Relaxed structures from a DFT study of N(CH3)2 adsorbed on Al/Sc-terminated Al3Sc(111)

They can include metastable forms and reference structures, such as a clean host or a free molecule. Learned potentials proposed many of the starting structures, and made any amorphous part.

A slab (Al48C2H6NSc16), relaxed in rev-vdW-DF2 with the first 32 atoms held:
73
Lattice="11.5808 0 0 -5.7904 10.0292 0 0 0 25" pbc="T T F"
Sc 0 0 6
Al 2.895 0 6
Sc 5.79 0 6
Al 8.686 0 6
Al -1.448 2.507 6
Al 1.448 2.507 6
Al 4.343 2.507 6
Al 7.238 2.507 6
Sc -2.895 5.015 6
Al 0 5.015 6
Sc 2.895 5.015 6
Al 5.79 5.015 6
Al -4.343 7.522 6
Al -1.448 7.522 6
Al 1.448 7.522 6
Al 4.343 7.522 6
Al 1.448 0.836 8.364
Al 4.343 0.836 8.364
Al 7.238 0.836 8.364
Al 10.133 0.836 8.364
Sc 0 3.343 8.364
Al 2.895 3.343 8.364
Sc 5.79 3.343 8.364
Al 8.686 3.343 8.364
Al -1.448 5.85 8.364
Al 1.448 5.85 8.364
Al 4.343 5.85 8.364
Al 7.238 5.85 8.364
Sc -2.895 8.358 8.364
Al 0 8.358 8.364
Sc 2.895 8.358 8.364
Al 5.79 8.358 8.364
Sc 2.896 1.682 10.717
Sc 8.669 1.696 10.684
Al -2.881 6.686 10.711
Sc 0.007 6.684 10.733
Al 1.437 9.193 10.728
Al -0.006 1.674 10.811
Al 5.776 1.719 10.763
Al 1.409 4.147 10.768
Al -1.414 4.16 10.76
Al 4.354 4.181 10.765
Al 7.192 4.17 10.765
Al 2.876 6.707 10.75
Sc 5.772 6.708 10.789
Al -4.35 9.217 10.76
Al -1.506 9.163 10.782
Al 4.306 9.18 10.831
Sc 5.764 0.001 13.039
Al 8.568 0.022 13.022
Sc -2.883 4.996 13.037
Al -4.143 7.526 12.998
Sc 2.878 4.997 13.05
Al -1.433 2.517 13.207
Al -0.008 4.963 13.244
Al 5.756 4.973 13.243
Al 1.488 7.536 13.231
Al -2.896 10.016 13.237
Al 1.425 2.498 13.272
Al 4.346 2.52 13.25
Al 7.208 2.52 13.262
Al -1.413 7.507 13.282
Sc 5.758 9.943 13.264
Al 4.268 7.466 13.467
N 5.035 8.563 14.959
H 6.725 7.26 15.243
H 3.281 9.737 15.384
C 6.006 7.859 15.826
C 4.071 9.175 15.904
H 6.586 8.579 16.431
H 5.49 7.163 16.515
H 3.578 8.403 16.526
H 4.591 9.878 16.579

A slab (Al48C2H6NSc16), relaxed in rev-vdW-DF2 with the first 32 atoms held:
73
Lattice="11.5808 0 0 -5.7904 10.0292 0 0 0 25" pbc="T T F"
Sc 0 0 6
Al 2.895 0 6
Sc 5.79 0 6
Al 8.686 0 6
Al -1.448 2.507 6
Al 1.448 2.507 6
Al 4.343 2.507 6
Al 7.238 2.507 6
Sc -2.895 5.015 6
Al 0 5.015 6
Sc 2.895 5.015 6
Al 5.79 5.015 6
Al -4.343 7.522 6
Al -1.448 7.522 6
Al 1.448 7.522 6
Al 4.343 7.522 6
Al 1.448 0.836 8.364
Al 4.343 0.836 8.364
Al 7.238 0.836 8.364
Al 10.133 0.836 8.364
Sc 0 3.343 8.364
Al 2.895 3.343 8.364
Sc 5.79 3.343 8.364
Al 8.686 3.343 8.364
Al -1.448 5.85 8.364
Al 1.448 5.85 8.364
Al 4.343 5.85 8.364
Al 7.238 5.85 8.364
Sc -2.895 8.358 8.364
Al 0 8.358 8.364
Sc 2.895 8.358 8.364
Al 5.79 8.358 8.364
Al -0.02 1.677 10.715
Al 5.802 1.692 10.749
Sc 8.67 1.667 10.731
Al 7.235 4.179 10.732
Sc -0.006 6.697 10.716
Sc 5.802 6.713 10.686
Sc 2.909 1.697 10.788
Al -1.401 4.152 10.774
Al 1.443 4.2 10.769
Al 4.369 4.169 10.825
Al -2.886 6.736 10.762
Al 2.896 6.692 10.815
Al -4.306 9.19 10.759
Al -1.467 9.197 10.768
Al 1.477 9.164 10.763
Al 4.297 9.172 10.764
Al 1.246 2.503 13.009
Sc -2.875 5.019 13.036
Al 5.888 5.032 13.021
Sc 5.773 10.011 13.031
Sc 0.015 10.013 13.053
Al 7.202 2.515 13.233
Al -0.016 5.004 13.239
Al 4.329 7.528 13.217
Al -2.877 9.995 13.245
Al 2.892 9.981 13.244
Al 10.1 2.504 13.269
Sc 2.925 4.928 13.27
Al -4.312 7.543 13.26
Al -1.451 7.523 13.26
Al 1.472 7.521 13.266
Al 4.422 2.466 13.467
N 3.651 3.551 14.966
H 1.974 2.235 15.257
H 5.401 4.735 15.389
C 2.687 2.842 15.838
C 4.613 4.17 15.909
H 2.102 3.561 16.439
H 3.209 2.153 16.529
H 5.11 3.401 16.53
H 4.09 4.871 16.584

A slab (Al48C2H6NSc16), relaxed in rev-vdW-DF2 with the first 32 atoms held:
73
Lattice="11.5808 0 0 -5.7904 10.0292 0 0 0 25" pbc="T T F"
Sc 0 0 6
Al 2.895 0 6
Sc 5.79 0 6
Al 8.686 0 6
Al -1.448 2.507 6
Al 1.448 2.507 6
Al 4.343 2.507 6
Al 7.238 2.507 6
Sc -2.895 5.015 6
Al 0 5.015 6
Sc 2.895 5.015 6
Al 5.79 5.015 6
Al -4.343 7.522 6
Al -1.448 7.522 6
Al 1.448 7.522 6
Al 4.343 7.522 6
Al 1.448 0.836 8.364
Al 4.343 0.836 8.364
Al 7.238 0.836 8.364
Al 10.133 0.836 8.364
Sc 0 3.343 8.364
Al 2.895 3.343 8.364
Sc 5.79 3.343 8.364
Al 8.686 3.343 8.364
Al -1.448 5.85 8.364
Al 1.448 5.85 8.364
Al 4.343 5.85 8.364
Al 7.238 5.85 8.364
Sc -2.895 8.358 8.364
Al 0 8.358 8.364
Sc 2.895 8.358 8.364
Al 5.79 8.358 8.364
Sc 8.712 1.677 10.682
Al 4.357 4.188 10.746
Al 7.235 4.183 10.734
Sc 0.002 6.681 10.714
Sc 5.776 6.679 10.736
Al -4.359 9.184 10.709
Al 0.009 1.717 10.765
Sc 2.919 1.68 10.791
Al 5.791 1.711 10.835
Al -1.405 4.17 10.758
Al 1.433 4.167 10.768
Al 2.881 6.737 10.768
Al -2.898 6.752 10.782
Al -1.43 9.186 10.762
Al 1.445 9.201 10.808
Al 4.296 9.174 10.766
Al 7.323 2.584 13.041
Sc -2.881 5.033 13.035
Al -2.997 9.852 12.996
Sc 5.763 10.027 13.033
Sc 2.886 5.039 13.051
Al -1.42 2.538 13.247
Al 1.425 2.552 13.25
Al -0.006 5.008 13.248
Al 5.774 4.967 13.232
Al 2.88 10.016 13.21
Sc 5.725 0.069 13.267
Al -1.458 7.515 13.252
Al 4.305 7.549 13.256
Al 7.21 7.503 13.276
Al 1.448 7.555 13.264
Al 4.329 2.598 13.462
N 4.877 1.386 14.961
H 2.891 0.6 15.231
H 6.779 2.294 15.403
C 3.771 0.908 15.82
C 5.886 1.907 15.915
H 4.088 0.039 16.423
H 3.433 1.705 16.51
H 5.468 2.729 16.527
H 6.215 1.103 16.598
